Relaxed surfaces of ScTi15O32 (I-4m2)

Miller indices refer to the conventional cell with roughly a = 7.6 Å, c = 19.2 Å. A slab's termination, or an adsorbate's site, needn't be the most stable one. Unless it was free, the lattice is the bulk crystal's, which may come from another functional.

A (101) slab (64 O, 2 Sc and 30 Ti atoms), relaxed in r2SCAN with the first 48 atoms held:
96
Lattice="7.5901 0 0 -3.795 10.3244 0 0 0 27.9071" pbc="T T F"
O 1.894 0.531 11.01
O 5.696 0.531 11.01
O 3.795 5.555 10.966
O 0 5.694 11.021
Ti 1.896 2.373 11.748
Ti 5.694 2.373 11.748
Sc 3.795 7.534 11.749
Ti 0 7.572 11.764
O 0 2.747 11.888
O 3.795 2.712 11.882
O -1.827 7.992 11.93
O 1.827 7.992 11.93
O 1.887 4.219 12.475
O 5.703 4.219 12.475
O 0 9.481 12.518
O 3.795 9.514 12.531
Ti 0 4.615 12.629
Ti 3.795 4.59 12.62
Ti -1.903 9.783 12.637
Ti 1.903 9.783 12.637
O 1.896 1.335 13.379
O 5.694 1.335 13.379
O 3.795 6.353 13.398
O 0 6.452 13.366
O 3.795 4.193 14.509
O 0 4.283 14.544
O -1.901 9.453 14.558
O 1.901 9.453 14.558
Ti 1.896 0.977 15.279
Ti 5.694 0.977 15.279
Ti 0 6.139 15.278
Ti 3.795 6.101 15.263
O 0 1.346 15.432
O 3.795 1.316 15.413
O -1.893 6.523 15.429
O 1.893 6.523 15.429
O 1.887 2.821 16.01
O 5.703 2.821 16.01
O 0 7.996 16.012
O 3.795 7.98 16.006
Ti 0 3.215 16.169
Ti 3.795 3.191 16.159
Ti -1.903 8.364 16.157
Ti 1.903 8.364 16.157
O 3.795 5.01 16.796
O 0 5.06 16.887
O -1.905 10.232 16.896
O 1.905 10.232 16.896
O 1.891 2.021 7.527
O 5.699 2.021 7.527
O 0 7.187 7.534
O 3.795 7.165 7.459
O 3.795 4.17 8.127
O -1.891 9.349 8.123
O 1.891 9.349 8.123
O 0 4.183 8.151
Ti 1.899 3.648 8.325
Ti 5.691 3.648 8.325
Ti 0 8.816 8.329
Ti 3.795 8.78 8.257
O 0 0.452 8.929
O 3.795 0.459 8.942
O -1.896 5.625 8.918
O 1.896 5.625 8.918
Ti 1.889 0.832 8.97
Ti 5.701 0.832 8.97
Ti 0 6.005 8.981
Ti 3.795 5.999 8.959
O 3.795 7.877 9.766
O 1.894 2.755 9.86
O 5.696 2.755 9.86
O 0 7.915 9.865
O 3.795 2.744 18.027
O 0 2.836 18.046
O -1.904 7.988 18.043
O 1.904 7.988 18.043
Sc 3.795 4.706 18.939
Ti -1.9 9.887 18.942
Ti 1.9 9.887 18.942
O 3.795 10.245 18.925
Ti 0 4.754 18.98
O -1.825 5.198 18.987
O 1.825 5.198 18.987
O 0 10.199 18.954
Ti 0 1.915 19.576
Ti 3.795 1.887 19.608
Ti -1.905 7.088 19.599
Ti 1.905 7.088 19.599
O 1.873 1.357 19.755
O 5.717 1.357 19.755
O 3.795 6.66 19.843
O 0 6.61 19.854
O 0 3.525 20.393
O -1.893 8.754 20.392
O 1.893 8.754 20.392
O 3.795 3.372 20.492

A (101) slab (64 O, 2 Sc and 30 Ti atoms), relaxed in r2SCAN with the first 48 atoms held:
96
Lattice="7.5901 0 0 -3.795 10.3244 0 0 0 27.9071" pbc="T T F"
O 3.795 7.165 6.209
O 1.891 2.021 6.277
O 5.699 2.021 6.277
O 0 7.187 6.284
O 0 4.183 6.901
O 3.795 4.17 6.877
O -1.891 9.349 6.873
O 1.891 9.349 6.873
Ti 3.795 8.78 7.007
Ti 1.899 3.648 7.075
Ti 5.691 3.648 7.075
Ti 0 8.816 7.079
O 0 0.452 7.679
O 3.795 0.459 7.692
Ti 1.889 0.832 7.72
Ti 5.701 0.832 7.72
O -1.896 5.625 7.668
O 1.896 5.625 7.668
Ti 0 6.005 7.731
Ti 3.795 5.999 7.709
O 3.795 7.877 8.516
O 1.894 2.755 8.61
O 5.696 2.755 8.61
O 0 7.915 8.615
O 3.795 5.555 9.716
O 1.894 0.531 9.76
O 5.696 0.531 9.76
O 0 5.694 9.771
Ti 1.896 2.373 10.498
Ti 5.694 2.373 10.498
Sc 3.795 7.534 10.499
Ti 0 7.572 10.514
O 0 2.747 10.638
O 3.795 2.712 10.632
O -1.827 7.992 10.68
O 1.827 7.992 10.68
O 1.887 4.219 11.225
O 5.703 4.219 11.225
O 0 9.481 11.268
O 3.795 9.514 11.281
Ti 0 4.615 11.379
Ti 3.795 4.59 11.37
Ti -1.903 9.783 11.387
Ti 1.903 9.783 11.387
O 1.896 1.335 12.129
O 5.694 1.335 12.129
O 3.795 6.353 12.148
O 0 6.452 12.116
O 3.795 4.192 13.272
O 0 4.266 13.279
O -1.901 9.439 13.292
O 1.901 9.439 13.292
Ti 3.795 6.078 14.042
Ti 1.899 0.96 14.076
Ti 5.691 0.96 14.076
Ti 0 6.118 14.072
O 0 1.313 14.185
O 3.795 1.293 14.172
O -1.897 6.483 14.178
O 1.897 6.483 14.178
O 1.891 2.807 14.75
O 5.699 2.807 14.75
O 0 7.977 14.73
O 3.795 7.969 14.718
Ti -1.906 8.375 14.842
Ti 1.906 8.375 14.842
Ti 0 3.238 14.851
Ti 3.795 3.225 14.879
O 0 5.004 15.646
O 3.795 4.976 15.61
O -1.892 10.166 15.652
O 1.892 10.166 15.652
O 3.795 2.675 16.761
O 0 2.775 16.767
O -1.905 7.917 16.757
O 1.905 7.917 16.757
Ti 0 4.646 17.749
Sc 3.795 4.603 17.734
Ti -1.902 9.785 17.7
Ti 1.902 9.785 17.7
O 0 10.094 17.723
O 3.795 10.143 17.671
O -1.825 5.092 17.759
O 1.825 5.092 17.759
Ti 0 1.821 18.27
Ti 3.795 1.785 18.317
Ti -1.903 6.994 18.292
Ti 1.903 6.994 18.292
O 1.871 1.268 18.464
O 5.719 1.268 18.464
O 0 6.534 18.558
O 3.795 6.581 18.557
O 0 3.414 19.138
O -1.897 8.647 19.133
O 1.897 8.647 19.133
O 3.795 3.244 19.252

A (101) slab with F added as an adsorbate (1 F, 64 O, 2 Sc and 30 Ti atoms), relaxed in r2SCAN with the first 48 atoms held:
97
Lattice="7.5901 0 0 -3.795 10.3244 0 0 0 27.9071" pbc="T T F"
O 3.795 3.372 6.165
O 0 3.525 6.264
O -1.893 8.754 6.265
O 1.893 8.754 6.265
O 0 6.61 6.803
O 3.795 6.66 6.814
O 1.873 1.357 6.903
O 5.717 1.357 6.903
Ti 3.795 1.887 7.049
Ti 0 1.915 7.081
Ti -1.905 7.088 7.058
Ti 1.905 7.088 7.058
Sc 3.795 4.706 7.718
Ti 0 4.754 7.677
O -1.825 5.198 7.67
O 1.825 5.198 7.67
Ti -1.9 9.887 7.715
Ti 1.9 9.887 7.715
O 0 10.199 7.703
O 3.795 10.245 7.732
O 3.795 2.744 8.631
O 0 2.836 8.611
O -1.904 7.988 8.614
O 1.904 7.988 8.614
O 0 5.06 9.77
O -1.905 10.232 9.761
O 1.905 10.232 9.761
O 3.795 5.01 9.861
Ti 0 3.215 10.488
Ti 3.795 3.191 10.498
Ti -1.903 8.364 10.5
Ti 1.903 8.364 10.5
O 1.887 2.821 10.647
O 5.703 2.821 10.647
O 0 7.996 10.645
O 3.795 7.98 10.651
O 0 1.346 11.225
O 3.795 1.316 11.244
O -1.893 6.523 11.228
O 1.893 6.523 11.228
Ti 1.896 0.977 11.378
Ti 5.694 0.977 11.378
Ti 0 6.139 11.379
Ti 3.795 6.101 11.394
O 3.795 4.193 12.148
O 0 4.283 12.113
O -1.901 9.453 12.099
O 1.901 9.453 12.099
O 1.892 1.345 13.258
O 5.698 1.345 13.258
O 3.795 6.363 13.261
O 0 6.474 13.293
Ti 3.795 4.635 14.116
Ti 0 4.709 14.06
O 3.795 9.538 14.133
Ti -1.894 9.798 14.054
Ti 1.894 9.798 14.054
O 1.887 4.277 14.178
O 5.703 4.277 14.178
O 0 9.543 14.168
O 3.795 2.73 14.717
O 0 2.765 14.724
O -1.825 8.009 14.727
O 1.825 8.009 14.727
Ti 1.885 2.38 14.817
Ti 5.705 2.38 14.817
Sc 3.795 7.539 14.882
Ti 0 7.593 15.004
O 1.886 0.588 15.645
O 5.704 0.588 15.645
O 3.795 5.586 15.741
O 0 5.74 15.669
O 1.91 2.838 16.724
O 5.68 2.838 16.724
O 0 7.961 16.842
O 3.795 7.93 16.868
O 3.795 0.546 17.674
O 0 0.575 17.662
Ti 1.904 0.913 17.67
Ti 5.686 0.913 17.67
Ti 0 6.176 17.712
O -1.895 5.733 17.761
O 1.895 5.733 17.761
Ti 3.795 6.101 17.773
Ti 1.886 3.74 18.249
Ti 5.705 3.74 18.249
O 0 4.235 18.438
Ti 3.795 8.889 18.351
O 3.795 4.246 18.491
O -1.933 9.44 18.462
O 1.933 9.44 18.462
Ti 0 8.994 18.7
O 1.889 2.111 19.08
O 5.701 2.111 19.08
O 0 7.235 19.191
O 3.795 7.28 19.207
F 0 9.709 20.316

A (101) slab with F added as an adsorbate (1 F, 64 O, 2 Sc and 30 Ti atoms), relaxed in r2SCAN with the first 48 atoms held:
97
Lattice="7.5901 0 0 -3.795 10.3244 0 0 0 27.9071" pbc="T T F"
O 3.795 7.165 6.209
O 1.891 2.021 6.277
O 5.699 2.021 6.277
O 0 7.187 6.284
O 0 4.183 6.901
O 3.795 4.17 6.877
O -1.891 9.349 6.873
O 1.891 9.349 6.873
Ti 3.795 8.78 7.007
Ti 1.899 3.648 7.075
Ti 5.691 3.648 7.075
Ti 0 8.816 7.079
O 0 0.452 7.679
O 3.795 0.459 7.692
Ti 1.889 0.832 7.72
Ti 5.701 0.832 7.72
O -1.896 5.625 7.668
O 1.896 5.625 7.668
Ti 0 6.005 7.731
Ti 3.795 5.999 7.709
O 3.795 7.877 8.516
O 1.894 2.755 8.61
O 5.696 2.755 8.61
O 0 7.915 8.615
O 3.795 5.555 9.716
O 1.894 0.531 9.76
O 5.696 0.531 9.76
O 0 5.694 9.771
Ti 1.896 2.373 10.498
Ti 5.694 2.373 10.498
Sc 3.795 7.534 10.499
Ti 0 7.572 10.514
O 0 2.747 10.638
O 3.795 2.712 10.632
O -1.827 7.992 10.68
O 1.827 7.992 10.68
O 1.887 4.219 11.225
O 5.703 4.219 11.225
O 0 9.481 11.268
O 3.795 9.514 11.281
Ti 0 4.615 11.379
Ti 3.795 4.59 11.37
Ti -1.903 9.783 11.387
Ti 1.903 9.783 11.387
O 1.896 1.335 12.129
O 5.694 1.335 12.129
O 3.795 6.353 12.148
O 0 6.452 12.116
O 3.795 4.195 13.276
O 0 4.263 13.288
O -1.901 9.445 13.285
O 1.901 9.445 13.285
Ti 3.795 6.084 14.042
Ti 1.898 0.978 14.061
Ti 5.692 0.978 14.061
Ti 0 6.064 14.053
O 0 1.317 14.199
O 3.795 1.309 14.171
O -1.893 6.477 14.172
O 1.893 6.477 14.172
O 0 7.984 14.707
O 3.795 7.969 14.693
O 1.893 2.811 14.766
O 5.697 2.811 14.766
Ti -1.891 8.356 14.825
Ti 1.891 8.356 14.825
Ti 3.795 3.232 14.892
Ti 0 3.199 14.978
O 3.795 5.001 15.617
O -1.89 10.181 15.634
O 1.89 10.181 15.634
O 0 5.017 15.652
O -1.908 7.938 16.73
O 1.908 7.938 16.73
O 3.795 2.732 16.765
O 0 2.808 16.832
Ti -1.906 9.864 17.629
Ti 1.906 9.864 17.629
Ti 0 4.527 17.692
Sc 3.795 4.666 17.743
O 0 10.111 17.671
O 3.795 10.161 17.656
O -1.778 5.144 17.811
O 1.778 5.144 17.811
Ti 3.795 1.839 18.324
Ti -1.892 7.06 18.289
Ti 1.892 7.06 18.289
O 1.907 1.31 18.402
O 5.683 1.31 18.402
O 3.795 6.638 18.532
O 0 6.756 18.612
Ti 0 1.745 18.722
O -1.898 8.73 19.103
O 1.898 8.73 19.103
O 3.795 3.304 19.248
O 0 3.484 19.202
F 0 0.986 20.311

A (101) slab (64 O, 2 Sc and 30 Ti atoms), relaxed in r2SCAN with the first 48 atoms held:
96
Lattice="7.5901 0 0 -3.795 10.3244 0 0 0 27.9071" pbc="T T F"
O 3.795 3.372 6.165
O 0 3.525 6.264
O -1.893 8.754 6.265
O 1.893 8.754 6.265
O 0 6.61 6.803
O 3.795 6.66 6.814
O 1.873 1.357 6.903
O 5.717 1.357 6.903
Ti 3.795 1.887 7.049
Ti 0 1.915 7.081
Ti -1.905 7.088 7.058
Ti 1.905 7.088 7.058
Sc 3.795 4.706 7.718
Ti 0 4.754 7.677
O -1.825 5.198 7.67
O 1.825 5.198 7.67
Ti -1.9 9.887 7.715
Ti 1.9 9.887 7.715
O 0 10.199 7.703
O 3.795 10.245 7.732
O 3.795 2.744 8.631
O 0 2.836 8.611
O -1.904 7.988 8.614
O 1.904 7.988 8.614
O 0 5.06 9.77
O -1.905 10.232 9.761
O 1.905 10.232 9.761
O 3.795 5.01 9.861
Ti 0 3.215 10.488
Ti 3.795 3.191 10.498
Ti -1.903 8.364 10.5
Ti 1.903 8.364 10.5
O 1.887 2.821 10.647
O 5.703 2.821 10.647
O 0 7.996 10.645
O 3.795 7.98 10.651
O 0 1.346 11.225
O 3.795 1.316 11.244
O -1.893 6.523 11.228
O 1.893 6.523 11.228
Ti 1.896 0.977 11.378
Ti 5.694 0.977 11.378
Ti 0 6.139 11.379
Ti 3.795 6.101 11.394
O 3.795 4.193 12.148
O 0 4.283 12.113
O -1.901 9.453 12.099
O 1.901 9.453 12.099
O 1.891 1.346 13.268
O 5.699 1.346 13.268
O 3.795 6.359 13.264
O 0 6.472 13.283
Ti 0 4.637 14.084
Ti 3.795 4.64 14.12
O 0 9.512 14.125
O 3.795 9.538 14.128
Ti -1.901 9.808 14.061
Ti 1.901 9.808 14.061
O 1.891 4.263 14.186
O 5.699 4.263 14.186
O 3.795 2.73 14.748
O 0 2.778 14.746
O -1.827 8.012 14.728
O 1.827 8.012 14.728
Ti 1.903 2.358 14.831
Ti 5.687 2.358 14.831
Ti 0 7.556 14.821
Sc 3.795 7.54 14.878
O 1.891 0.596 15.662
O 5.699 0.596 15.662
O 3.795 5.611 15.745
O 0 5.758 15.658
O 1.9 2.834 16.758
O 5.691 2.834 16.758
O 0 7.991 16.763
O 3.795 7.965 16.871
O 0 0.565 17.735
O 3.795 0.571 17.714
Ti 1.89 0.951 17.705
Ti 5.7 0.951 17.705
Ti 0 6.125 17.707
O -1.895 5.744 17.767
O 1.895 5.744 17.767
Ti 3.795 6.115 17.754
Ti 1.898 3.755 18.268
Ti 5.692 3.755 18.268
Ti 0 8.926 18.273
Ti 3.795 8.902 18.36
O 0 4.276 18.457
O 3.795 4.268 18.5
O -1.891 9.451 18.504
O 1.891 9.451 18.504
O 1.891 2.144 19.118
O 5.7 2.144 19.118
O 0 7.314 19.123
O 3.795 7.298 19.207
